Relaxed crystal structures

BiPtSe (P213), relaxed in r2SCAN:
{"group": "P2_13", "cell": {"a": 6.505}, "sites": [["Bi", "4a", 0.3716, 0.3716, 0.3716], ["Pt", "4a", 0.0104, 0.0104, 0.0104], ["Se", "4a", 0.6201, 0.6201, 0.6201]]}

La4BiSe3 (Pmmm), relaxed in r2SCAN:
{"group": "Pmmm", "cell": {"a": 4.419, "b": 6.267, "c": 8.854}, "sites": [["La", "1a", 0, 0, 0], ["La", "1c", 0, 0, 0.5], ["La", "2t", 0.5, 0.5, 0.2662], ["Bi", "1e", 0, 0.5, 0], ["Se", "1g", 0, 0.5, 0.5], ["Se", "2s", 0.5, 0, 0.2517]]}

La4BiSe3 (R-3m), relaxed in r2SCAN:
{"group": "R-3m", "cell": {"a": 4.425, "c": 43.13}, "sites": [["Bi", "3a", 0, 0, 0], ["La", "6c", 0, 0, 0.1272], ["La", "6c", 0, 0, 0.38], ["Se", "6c", 0, 0, 0.2464], ["Se", "3b", 0, 0, 0.5]]}

Sc2BiSe (P-6m2), relaxed in r2SCAN:
{"group": "P-6m2", "cell": {"a": 4.051, "c": 6.805}, "sites": [["Sc", "2g", 0, 0, 0.2626], ["Bi", "1c", "1/3", "2/3", 0], ["Se", "1f", "2/3", "1/3", 0.5]]}

Y3BiSe2 (P-3m1), relaxed in r2SCAN:
{"group": "P-3m1", "cell": {"a": 4.222, "c": 10.218}, "sites": [["Y", "1a", 0, 0, 0], ["Y", "2d", "1/3", "2/3", 0.3137], ["Bi", "1b", 0, 0, 0.5], ["Se", "2d", "1/3", "2/3", 0.843]]}

Pt3Bi2Se2 (I213), relaxed in r2SCAN:
{"group": "I2_13", "cell": {"a": 8.608}, "sites": [["Pt", "12b", 0.2969, 0, 0.25], ["Bi", "8a", 0.0173, 0.0173, 0.0173], ["Se", "8a", 0.2821, 0.2821, 0.2821]]}

Pt3Bi2Se2 (C2/m), relaxed in r2SCAN:
{"group": "C2/m", "cell": {"a": 11.784, "b": 8.902, "c": 8.618, "beta": 134.32}, "sites": [["Pt", "4e", 0.25, 0.25, 0], ["Pt", "4g", 0, 0.2801, 0], ["Pt", "4i", 0.2938, 0, 0.3407], ["Bi", "4i", -0.0166, 0, 0.1807], ["Bi", "4i", 0.4744, 0, 0.215], ["Se", "8j", 0.2886, 0.2749, 0.3198]]}

La3BiSe2 (P-3m1), relaxed in r2SCAN:
{"group": "P-3m1", "cell": {"a": 4.46, "c": 10.85}, "sites": [["La", "1a", 0, 0, 0], ["La", "2d", "1/3", "2/3", 0.3163], ["Bi", "1b", 0, 0, 0.5], ["Se", "2d", "1/3", "2/3", 0.8425]]}
